Relaxed structures from a DFT study of these cases:
- an O vacancy with 2 Al in place of 2 Hf beside it near the interface of monoclinic HfO2(001) on amorphous SiO2
- an O vacancy near the interface of monoclinic HfO2(001) on amorphous SiO2

They can include metastable forms and reference structures, such as a clean host or a free molecule. Learned potentials proposed many of the starting structures, and made any amorphous part.

A periodic cell (Al2Hf48O177Si39), relaxed in r2SCAN:
266
Lattice="11.4649 0 0 0.1224 11.5557 0 0 0 26.6217" pbc="T T T"
O 10.507 1.837 0.118
O 0.528 4.09 0.067
O 2.894 8.655 0.112
O 7.942 8.834 0.112
O 3.465 11.335 0.099
O 1.187 6.743 0.211
O 6.185 4.177 0.315
O 2.796 2.312 0.522
O 9.637 5.32 0.514
O 0.601 9.322 0.532
O 7.469 0.255 0.644
Hf 5.694 11.411 0.702
O 5.466 7.021 0.784
Hf 3.554 6.791 0.97
Hf 10.006 9.027 0.984
Hf 0.797 2.248 1.234
Hf 7.785 4.504 1.265
Hf 9.141 0.796 1.42
Hf 4.754 3.206 1.397
Hf 0.146 5.598 1.588
Hf 2.429 10.114 1.567
Hf 6.84 7.998 1.694
O 1.213 0.329 1.786
O 8.331 2.697 1.826
O 3.633 4.907 1.757
O 5.874 9.739 1.904
O 10.644 7.364 2.006
O 5.5 1.461 2.378
O 10.155 10.702 2.415
O 0.935 3.792 2.549
O 7.768 6.182 2.48
O 3.318 8.372 2.593
O 8.635 8.688 2.733
O 10.841 1.762 2.758
O 6.316 4.037 2.84
O 1.703 6.294 2.815
O 3.885 10.985 2.785
O 3.572 2.871 3.24
O 10.342 5.13 3.232
O 8.171 0.576 3.308
O 1.275 9.756 3.288
O 5.922 7.604 3.527
Hf 0.244 0.021 3.67
Hf 7.171 2.313 3.704
Hf 2.65 4.641 3.703
Hf 9.518 6.99 3.721
Hf 4.865 9.371 3.768
Hf 4.005 1.072 4.038
Hf 1.804 7.949 4.145
Hf 8.701 10.319 4.114
Hf 10.892 3.376 4.165
Hf 6.336 5.705 4.196
O 1.968 0.804 4.42
O 8.887 3.052 4.517
O 4.342 5.423 4.488
O 6.687 10.064 4.462
O 11.255 7.584 4.567
O 5.898 1.329 5.055
O 1.342 3.664 5.097
O 8.249 5.95 5.127
O 10.585 10.572 5.065
O 3.684 8.265 5.194
O 11.188 1.492 5.365
O 6.632 3.793 5.396
O 2.088 6.112 5.41
O 8.979 8.408 5.383
O 4.403 10.745 5.363
O 3.627 2.075 5.904
O 1.397 8.998 5.937
O 10.528 4.412 5.959
O 8.321 11.309 5.959
O 5.988 6.594 6.091
Hf 1.631 1.761 6.297
Hf 8.514 4.079 6.349
Hf 6.317 10.973 6.309
Hf 3.943 6.404 6.408
Hf 10.884 8.648 6.355
Hf 9.952 0.431 6.735
Hf 5.35 2.753 6.73
Hf 0.812 5.102 6.786
Hf 7.737 7.366 6.796
Hf 3.138 9.673 6.777
O 4.415 4.553 7.126
O 6.723 9.123 7.082
O 2.2 11.49 7.079
O 9.019 2.265 7.152
O 11.333 6.881 7.237
O 6.264 1.058 7.679
O 1.666 3.38 7.689
O 10.925 10.293 7.672
O 8.605 5.666 7.772
O 4.062 7.993 7.828
O 4.815 10.546 7.949
O 0.132 1.3 7.998
O 7.049 3.639 7.998
O 2.479 5.951 8.021
O 9.387 8.225 8.043
O 4.303 2.426 8.547
O 2.048 9.355 8.528
O 8.898 0.132 8.556
O 11.17 4.74 8.618
O 6.744 7.064 8.735
Hf 7.942 1.888 8.894
Hf 3.358 4.28 8.919
Hf 1.17 11.164 8.94
Hf 5.712 8.824 8.954
Hf 10.257 6.545 9.07
Hf 4.728 0.574 9.303
Hf 0.156 2.925 9.363
Hf 7.124 5.21 9.431
Hf 9.466 9.866 9.369
Hf 2.513 7.691 9.643
O 7.455 9.697 9.616
O 2.752 0.333 9.746
O 9.667 2.446 9.893
O 5.122 4.852 9.859
O 0.514 7.143 9.947
O 2.079 3.232 10.217
O 11.322 10.255 10.239
O 6.594 0.829 10.28
O 8.981 5.424 10.405
O 7.359 3.272 10.537
O 4.61 7.697 10.51
O 2.856 5.628 10.642
O 5.175 10.154 10.56
O 0.655 1.152 10.661
O 9.63 8.017 10.758
Al 2.453 1.648 11.023
O 4.289 1.604 11.097
O 2.083 8.854 11.135
O 11.263 3.927 11.235
O 9.042 10.931 11.206
Hf 7.12 10.57 11.482
Hf 9.224 3.641 11.599
O 6.747 5.95 11.55
Hf 4.72 5.804 11.661
Hf 6.122 2.215 11.803
Hf 0.173 8.322 11.75
Hf 10.777 0.07 11.888
Hf 1.549 4.618 12.049
Al 4.966 8.914 11.961
O 6.905 8.612 12.065
Hf 8.351 7.042 12.273
O 4.928 3.754 12.538
O 2.465 2.756 12.639
O 1.487 6.909 12.612
O 10.999 9.881 12.737
O 9.631 1.693 12.809
O 7.19 0.672 12.864
O 4.174 7.657 12.973
O 5.349 10.419 13.029
O 7.588 3.082 13.057
O 9.285 5.018 13.055
O 10.46 7.106 13.143
O 0.694 0.62 13.273
O 3.279 5.403 13.267
Si 3.863 2.886 13.471
Si 2.8 6.944 13.55
O 4.704 1.447 13.587
Si 8.23 1.71 13.647
O 0.425 4.791 13.629
Si 10.553 5.63 13.9
O 7.995 7.081 14.231
Si 5.095 11.473 14.226
O 1.597 9.852 14.312
Si 0.807 11.288 14.581
O 3.645 3.337 14.971
O 2.409 7.446 15.042
O 3.879 10.963 15.11
O 10.775 11.011 15.185
O 6.138 0.113 15.318
O 8.129 1.656 15.265
O 10.357 5.399 15.494
Si 1.62 8.778 15.53
O 8.938 9.126 15.535
Si 8.166 7.698 15.702
O 1.512 0.396 15.834
O 11.52 8.56 15.882
Si 10.354 9.699 16.035
Si 6.79 1.313 16.176
O 5.825 2.632 16.295
O 6.698 7.887 16.324
Si 4.429 3.487 16.372
Si 2.886 11.069 16.372
O 4.605 5.076 16.622
O 2.398 9.552 16.742
O 8.934 6.873 16.9
Si 10.181 5.851 17.034
O 3.415 2.918 17.48
O 3.448 0.263 17.62
O 11.523 6.581 17.566
O 4.515 7.637 17.555
O 10.246 10.111 17.576
O 7.092 0.748 17.66
Si 6.006 8.278 17.716
Si 4.124 6.078 17.815
O 6.208 9.867 17.857
O 2.546 5.986 18.075
O 9.943 4.67 18.165
Si 3.035 1.644 18.38
O 1.458 1.606 18.692
Si 1.134 6.359 18.745
Si 6.942 11.05 18.685
O 4.951 5.566 19.111
O 6.593 7.626 19.094
Si 9.998 10.51 19.102
O 8.388 10.648 19.323
O 10.661 0.325 19.422
Si 10.654 4.349 19.624
O 1.255 7.696 19.628
O 3.941 1.764 19.698
O 0.604 5.139 19.665
Si 0.311 1.417 19.823
O 10.953 2.796 19.91
O 5.881 11.376 19.856
Si 6.075 6.358 19.957
O 10.66 9.36 20.04
O 7.326 5.404 20.268
Si 0.674 8.888 20.528
O 1.755 10.108 20.455
Si 4.77 0.791 20.681
O 9.751 4.841 20.876
O 1.092 0.981 21.199
O 5.371 6.764 21.371
O 3.614 0.001 21.535
O 5.804 1.691 21.523
Si 8.287 5.005 21.506
Si 2.134 11.233 21.577
O 5.183 4.168 21.985
O 7.72 3.593 22.127
O 0.562 8.434 22.084
Si 6.226 2.987 22.369
Si 5.002 5.689 22.525
O 8.273 6.21 22.617
O 1.682 10.609 23.025
O 3.528 5.829 23.114
Si 0.738 9.318 23.426
O 5.998 5.866 23.789
O 6.075 2.472 23.906
Si 7.399 6.624 23.94
O 10.761 9.787 23.962
O 7.12 8.184 24.238
O 10.15 0.691 24.337
O 11.229 2.99 24.431
O 1.736 4.646 24.394
O 8.278 10.428 24.515
O 3.547 1.448 24.6
Si 3.236 5.179 24.58
O 1.351 8.415 24.615
O 10.742 5.521 24.757
Si 9.811 10.762 24.813
Si 4.83 2.44 24.916
O 4.181 3.908 24.953
Si 0.341 4.36 25.076
Si 11.102 1.611 25.217
O 8.169 6.035 25.243
Si 7.275 9.415 25.301
O 1.142 1.079 25.677
O 3.465 6.236 25.722
O 5.945 10.201 25.734
Si 9.694 6.23 25.759
Si 2.774 1.106 25.988
O 10.149 7.738 26.007
Si 1.394 8.23 26.212
O 5.241 1.839 26.386
O 9.983 10.768 26.432

A periodic cell (Al2Hf48O177Si39, charge -1, net moment 1 μB), relaxed in r2SCAN:
266
Lattice="11.4649 0 0 0.1224 11.5557 0 0 0 26.6217" pbc="T T T"
O 10.507 1.844 0.123
O 0.525 4.095 0.072
O 2.892 8.66 0.108
O 7.946 8.835 0.113
O 3.462 11.337 0.09
O 1.187 6.741 0.219
O 6.193 4.18 0.306
O 2.786 2.316 0.511
O 9.64 5.328 0.519
O 0.598 9.325 0.535
O 7.468 0.268 0.633
Hf 5.693 11.42 0.707
O 5.472 7.031 0.775
Hf 3.56 6.801 0.977
Hf 10.006 9.032 0.998
Hf 0.794 2.254 1.243
Hf 7.786 4.51 1.269
Hf 9.137 0.801 1.427
Hf 4.757 3.215 1.393
Hf 0.146 5.603 1.602
Hf 2.427 10.123 1.568
O 3.634 4.914 1.742
Hf 6.844 8.001 1.701
O 1.21 0.335 1.782
O 8.341 2.707 1.826
O 5.887 9.749 1.898
O 10.647 7.372 2.012
O 5.499 1.467 2.363
O 10.154 10.708 2.416
O 0.934 3.798 2.55
O 7.772 6.186 2.486
O 3.319 8.381 2.581
O 8.637 8.693 2.738
O 10.838 1.768 2.764
O 6.317 4.041 2.832
O 1.708 6.302 2.815
O 3.892 10.996 2.766
O 3.574 2.885 3.221
O 10.347 5.14 3.245
O 8.165 0.583 3.3
O 1.277 9.769 3.288
O 5.919 7.614 3.515
Hf 0.243 0.034 3.684
Hf 7.178 2.327 3.712
Hf 2.652 4.651 3.705
Hf 9.526 7.004 3.743
Hf 4.871 9.387 3.762
Hf 4.005 1.087 4.032
Hf 8.703 10.33 4.128
Hf 10.891 3.38 4.181
Hf 6.354 5.716 4.2
Hf 1.803 7.964 4.151
O 1.967 0.822 4.406
O 8.888 3.056 4.532
O 4.352 5.441 4.462
O 6.689 10.065 4.466
O 11.261 7.593 4.576
O 5.897 1.35 5.039
O 1.342 3.683 5.086
O 8.264 5.963 5.14
O 10.588 10.588 5.07
O 3.688 8.293 5.171
O 4.405 10.773 5.342
O 11.19 1.508 5.372
O 6.638 3.818 5.386
O 2.098 6.124 5.406
O 8.991 8.427 5.39
O 3.624 2.098 5.873
O 1.405 9.009 5.936
O 8.32 11.339 5.942
O 10.532 4.416 5.978
O 5.998 6.63 6.065
Hf 1.634 1.782 6.304
Hf 6.317 10.991 6.315
Hf 8.511 4.08 6.384
Hf 3.96 6.423 6.379
Hf 10.888 8.674 6.378
Hf 5.345 2.783 6.722
Hf 9.937 0.45 6.768
Hf 0.806 5.121 6.79
Hf 7.752 7.375 6.823
Hf 3.15 9.712 6.764
O 4.403 4.581 7.095
O 6.771 9.155 7.101
O 2.186 11.499 7.051
O 9.012 2.278 7.178
O 11.356 6.909 7.247
O 6.266 1.092 7.652
O 1.66 3.411 7.668
O 10.933 10.313 7.68
O 8.642 5.676 7.8
O 4.053 8.011 7.78
O 4.842 10.567 7.924
O 0.14 1.317 8.002
O 7.031 3.675 7.985
O 2.499 5.994 8.021
O 9.395 8.235 8.062
O 8.855 0.106 8.546
O 4.25 2.459 8.488
O 2.066 9.366 8.523
O 11.216 4.78 8.649
O 6.719 7.055 8.69
Hf 7.875 1.891 8.937
Hf 3.385 4.284 8.915
Hf 5.722 8.841 8.948
Hf 1.176 11.177 8.939
Hf 10.292 6.584 9.108
Hf 4.796 0.644 9.309
Hf 0.151 2.938 9.372
Hf 9.44 9.89 9.429
Hf 7.168 5.231 9.456
Hf 2.571 7.647 9.496
O 2.76 0.349 9.682
O 7.449 9.54 9.737
O 5.146 4.892 9.835
O 9.688 2.428 9.902
O 0.612 7.24 9.918
O 2.099 3.217 10.19
O 6.695 0.669 10.304
O 11.361 10.224 10.251
O 9.03 5.448 10.448
O 4.53 7.705 10.398
O 7.426 3.335 10.532
O 5.115 10.136 10.531
O 2.861 5.624 10.613
O 0.662 1.137 10.676
O 9.778 7.978 10.75
Al 2.457 1.629 10.987
O 4.263 1.54 11.098
O 11.309 3.92 11.248
O 2.368 8.998 11.166
O 9.041 10.924 11.206
O 6.761 6.076 11.523
Hf 9.246 3.599 11.621
Hf 4.754 5.883 11.627
Hf 7.057 10.446 11.601
Hf 6.122 2.192 11.696
Hf 0.21 8.343 11.738
Al 4.09 9.158 11.712
Hf 10.752 0.063 11.886
Hf 1.6 4.597 12.014
O 4.939 3.781 12.447
Hf 8.463 7.02 12.352
O 7.535 8.726 12.388
O 1.522 6.963 12.542
O 2.487 2.755 12.613
O 11.034 9.867 12.737
O 9.612 1.645 12.818
O 7.154 0.604 12.871
O 4.111 7.739 12.883
O 7.592 3.046 13.009
O 5.116 10.415 12.952
O 9.435 4.892 13.12
O 3.329 5.435 13.23
O 10.523 7.077 13.173
O 0.633 0.603 13.331
Si 3.907 2.92 13.41
O 4.746 1.495 13.547
Si 2.81 6.953 13.511
Si 8.182 1.659 13.613
O 0.577 4.834 13.658
Si 10.659 5.592 13.932
Si 5.01 11.498 14.153
O 8.05 6.806 14.32
O 1.578 9.815 14.316
Si 0.719 11.22 14.599
O 3.674 3.373 14.915
O 2.42 7.405 15.02
O 3.733 11.181 15.047
O 8.065 1.6 15.235
O 10.682 10.881 15.157
O 6.055 0.029 15.276
O 10.489 5.386 15.539
Si 1.655 8.739 15.53
O 8.964 8.915 15.593
Si 8.164 7.503 15.745
O 1.338 0.286 15.935
O 0.111 8.508 15.949
Si 6.732 1.226 16.126
Si 10.344 9.581 16.055
O 5.773 2.546 16.3
Si 4.407 3.444 16.343
O 6.694 7.772 16.341
Si 2.822 11.075 16.363
O 4.609 5.019 16.66
O 2.497 9.508 16.7
O 8.881 6.676 16.976
Si 10.202 5.756 17.079
O 3.349 2.878 17.42
O 3.386 0.234 17.631
O 7.077 0.663 17.606
O 4.502 7.58 17.575
O 10.232 10.054 17.581
O 11.472 6.561 17.681
Si 6 8.208 17.714
Si 4.108 6.023 17.837
O 6.205 9.796 17.851
O 2.526 5.937 18.088
O 10.005 4.539 18.181
Si 3.003 1.632 18.367
O 1.435 1.614 18.725
Si 6.937 10.994 18.657
Si 1.131 6.304 18.801
O 6.586 7.577 19.104
Si 9.992 10.462 19.102
O 4.922 5.526 19.151
O 8.38 10.608 19.32
O 10.662 0.275 19.427
O 3.944 1.76 19.664
Si 10.672 4.282 19.666
O 0.629 5.064 19.715
O 1.277 7.632 19.695
O 5.877 11.356 19.823
Si 0.3 1.37 19.853
O 10.934 2.735 20.01
Si 6.064 6.319 19.97
O 10.665 9.314 20.041
O 7.315 5.361 20.276
Si 0.674 8.847 20.547
O 1.762 10.061 20.463
Si 4.774 0.78 20.642
O 9.749 4.825 20.884
O 1.09 0.925 21.218
O 5.382 6.747 21.388
O 5.804 1.682 21.491
Si 8.283 4.982 21.513
O 3.747 11.538 21.503
Si 2.152 11.19 21.576
O 5.181 4.153 21.994
O 7.719 3.569 22.137
O 0.544 8.419 22.107
Si 6.22 2.965 22.36
Si 5.004 5.674 22.54
O 8.264 6.193 22.619
O 1.724 10.569 23.031
O 3.529 5.823 23.119
Si 0.747 9.307 23.441
O 6 5.852 23.803
O 6.058 2.44 23.891
Si 7.398 6.617 23.946
O 10.781 9.811 23.972
O 7.118 8.178 24.24
O 10.131 0.704 24.345
O 11.225 2.996 24.436
O 1.735 4.643 24.4
O 8.286 10.414 24.51
O 3.533 1.45 24.594
Si 3.235 5.179 24.588
O 1.345 8.394 24.624
O 10.745 5.527 24.761
Si 9.812 10.768 24.822
Si 4.82 2.433 24.91
O 4.185 3.908 24.946
Si 0.34 4.363 25.085
Si 11.095 1.617 25.222
O 8.176 6.036 25.245
Si 7.276 9.413 25.304
O 1.133 1.069 25.663
O 3.465 6.239 25.724
O 5.95 10.206 25.731
Si 9.699 6.238 25.767
Si 2.763 1.106 25.984
O 10.152 7.746 26.008
Si 1.391 8.227 26.223
O 5.235 1.843 26.378
O 9.982 10.773 26.437

A periodic cell (Al2Hf48O177Si39, charge +1, net moment 1 μB), relaxed in r2SCAN:
266
Lattice="11.4649 0 0 0.1224 11.5557 0 0 0 26.6217" pbc="T T T"
O 10.506 1.835 0.12
O 0.535 4.085 0.068
O 2.901 8.65 0.122
O 7.944 8.825 0.111
O 3.464 11.328 0.108
O 1.198 6.739 0.224
O 6.175 4.167 0.316
O 2.801 2.303 0.529
O 9.638 5.312 0.518
O 0.606 9.315 0.541
O 7.471 0.245 0.65
Hf 5.698 11.399 0.679
O 5.475 7.003 0.79
Hf 3.561 6.781 0.958
Hf 10.008 9.019 0.978
Hf 0.799 2.241 1.229
Hf 7.779 4.498 1.257
Hf 9.145 0.789 1.416
Hf 4.744 3.196 1.389
Hf 0.144 5.592 1.584
Hf 2.427 10.106 1.572
Hf 6.839 7.999 1.688
O 1.21 0.319 1.797
O 8.323 2.69 1.827
O 3.621 4.899 1.762
O 5.858 9.731 1.902
O 10.643 7.359 2.014
O 5.494 1.457 2.383
O 10.155 10.697 2.425
O 7.767 6.176 2.481
O 0.929 3.785 2.55
O 3.311 8.359 2.605
O 8.631 8.685 2.733
O 10.837 1.756 2.759
O 6.311 4.035 2.838
O 1.685 6.286 2.838
O 3.873 10.974 2.805
O 3.562 2.861 3.245
O 10.339 5.124 3.239
O 8.171 0.57 3.313
O 1.273 9.747 3.309
O 5.923 7.599 3.532
Hf 0.236 0.01 3.667
Hf 7.162 2.303 3.691
Hf 2.641 4.629 3.697
Hf 9.514 6.982 3.714
Hf 4.857 9.358 3.767
Hf 3.999 1.063 4.035
Hf 8.696 10.311 4.109
Hf 10.882 3.366 4.154
Hf 6.334 5.698 4.182
Hf 1.796 7.939 4.152
O 1.961 0.793 4.432
O 8.877 3.049 4.517
O 4.335 5.424 4.485
O 6.679 10.062 4.463
O 11.248 7.582 4.58
O 5.89 1.315 5.059
O 1.329 3.648 5.101
O 8.24 5.939 5.13
O 10.58 10.556 5.079
O 3.678 8.253 5.208
O 11.176 1.48 5.367
O 6.617 3.782 5.394
O 2.081 6.093 5.43
O 8.964 8.397 5.384
O 4.389 10.724 5.382
O 3.619 2.056 5.914
O 10.518 4.401 5.968
O 1.397 8.973 5.982
O 8.316 11.293 5.968
O 5.982 6.577 6.097
Hf 1.624 1.75 6.289
Hf 8.5 4.075 6.339
Hf 6.311 10.961 6.304
Hf 3.947 6.388 6.388
Hf 10.87 8.644 6.353
Hf 9.942 0.427 6.728
Hf 5.349 2.734 6.717
Hf 0.789 5.086 6.775
Hf 7.73 7.357 6.789
Hf 3.136 9.666 6.786
O 4.385 4.53 7.118
O 6.699 9.105 7.084
O 2.181 11.467 7.098
O 9.008 2.262 7.15
O 11.322 6.869 7.241
O 6.258 1.045 7.684
O 1.66 3.38 7.691
O 10.928 10.291 7.692
O 8.595 5.661 7.779
O 4.035 7.968 7.844
O 0.125 1.3 7.998
O 7.032 3.637 7.994
O 9.378 8.227 8.036
O 4.806 10.528 7.96
O 2.473 5.959 8.051
O 8.903 0.14 8.558
O 4.3 2.406 8.552
O 11.174 4.74 8.643
O 2.07 9.338 8.624
O 6.733 7.062 8.749
Hf 7.934 1.889 8.887
Hf 3.357 4.235 8.904
Hf 1.147 11.162 8.942
Hf 5.71 8.819 8.957
Hf 10.258 6.549 9.064
Hf 4.729 0.554 9.306
Hf 0.142 2.912 9.357
Hf 7.117 5.204 9.424
Hf 9.453 9.872 9.356
Hf 2.531 7.578 9.538
O 7.446 9.72 9.6
O 2.752 0.29 9.756
O 9.657 2.45 9.898
O 5.098 4.857 9.856
O 0.515 7.181 9.941
O 2.086 3.173 10.211
O 6.587 0.834 10.284
O 11.33 10.211 10.273
O 8.973 5.435 10.413
O 7.348 3.278 10.531
O 4.549 7.682 10.51
O 0.648 1.117 10.648
O 2.805 5.589 10.638
O 5.177 10.141 10.567
O 9.598 8.039 10.736
Al 2.456 1.591 11.02
O 4.287 1.581 11.105
O 2.106 8.911 11.15
O 9.039 10.955 11.188
O 11.278 3.863 11.265
Hf 7.124 10.598 11.478
Hf 9.218 3.654 11.602
O 6.725 5.94 11.556
Hf 4.707 5.808 11.66
Hf 11.527 8.422 11.727
Hf 6.112 2.234 11.8
Hf 10.75 0.122 11.906
Hf 1.603 4.502 12
O 6.914 8.613 12.026
Al 5.011 8.916 11.973
Hf 8.325 7.049 12.257
O 4.877 3.754 12.543
O 1.603 7.352 12.576
O 2.457 2.694 12.655
O 9.616 1.728 12.818
O 10.937 9.942 12.775
O 7.189 0.709 12.856
O 9.352 5.027 13.047
O 4.276 7.666 13.015
O 5.395 10.424 13.031
O 7.575 3.122 13.051
O 10.441 7.181 13.1
O 3.196 5.488 13.202
O 0.66 0.652 13.288
Si 3.858 2.847 13.493
O 0.544 5.064 13.517
O 4.705 1.431 13.606
Si 2.846 7.05 13.56
Si 8.213 1.752 13.658
Si 10.59 5.717 13.866
O 7.988 7.073 14.206
Si 5.123 11.456 14.245
O 1.595 9.895 14.317
Si 0.813 11.327 14.606
O 3.626 3.366 14.964
O 2.447 7.487 15.063
O 3.913 10.916 15.118
O 10.802 11.037 15.249
O 6.168 0.12 15.322
O 8.119 1.699 15.271
O 10.446 5.428 15.451
Si 1.623 8.811 15.531
O 8.957 9.119 15.485
Si 8.173 7.7 15.679
O 1.571 0.454 15.807
O 11.524 8.557 15.852
Si 10.357 9.691 16.038
Si 6.786 1.334 16.191
O 5.803 2.641 16.279
O 6.715 7.9 16.312
Si 4.416 3.51 16.372
Si 2.91 11.091 16.371
O 4.599 5.098 16.604
O 8.948 6.848 16.845
O 2.371 9.595 16.754
Si 10.214 5.853 17.002
O 3.405 2.942 17.479
O 4.527 7.659 17.538
O 3.49 0.291 17.601
O 11.528 6.605 17.563
O 10.211 10.038 17.588
O 7.087 0.773 17.672
Si 6.021 8.292 17.707
Si 4.127 6.103 17.804
O 6.228 9.88 17.842
O 9.971 4.659 18.113
O 2.55 6.013 18.064
Si 3.048 1.658 18.378
O 1.473 1.587 18.679
Si 1.137 6.366 18.743
Si 6.943 11.062 18.691
O 4.957 5.582 19.093
O 6.605 7.633 19.083
Si 9.992 10.495 19.106
O 8.386 10.665 19.331
O 10.675 0.308 19.374
Si 10.662 4.337 19.587
O 0.612 5.126 19.636
O 1.246 7.69 19.642
O 3.952 1.779 19.695
Si 0.313 1.404 19.799
O 10.953 2.783 19.87
Si 6.082 6.365 19.945
O 5.868 11.372 19.852
O 10.652 9.361 20.063
O 7.327 5.404 20.255
Si 0.668 8.884 20.54
O 1.752 10.101 20.461
Si 4.767 0.794 20.681
O 9.75 4.83 20.832
O 1.077 0.975 21.186
O 5.377 6.764 21.362
O 3.603 0.011 21.53
O 5.807 1.681 21.527
Si 8.295 4.994 21.484
Si 2.126 11.234 21.574
O 5.191 4.163 21.976
O 7.728 3.583 22.11
O 0.562 8.43 22.096
Si 6.234 2.982 22.361
Si 5.011 5.685 22.513
O 8.29 6.191 22.607
O 1.677 10.615 23.028
O 3.539 5.821 23.11
Si 0.744 9.318 23.433
O 6.008 5.861 23.778
O 6.08 2.474 23.903
Si 7.413 6.609 23.925
O 10.767 9.779 23.983
O 7.143 8.172 24.228
O 10.153 0.687 24.341
O 11.238 2.986 24.43
O 1.743 4.646 24.394
O 8.282 10.427 24.521
O 3.55 1.439 24.602
Si 3.246 5.173 24.572
O 1.362 8.416 24.623
O 10.751 5.516 24.762
Si 9.815 10.76 24.818
Si 4.835 2.433 24.91
O 4.182 3.899 24.962
Si 0.35 4.355 25.074
Si 11.104 1.61 25.217
O 8.173 6.022 25.238
Si 7.283 9.401 25.29
O 1.143 1.079 25.692
O 3.474 6.231 25.718
O 5.95 10.183 25.727
Si 9.695 6.219 25.758
Si 2.779 1.099 25.989
O 10.153 7.726 26.017
Si 1.401 8.226 26.216
O 5.244 1.827 26.383
O 9.984 10.767 26.441
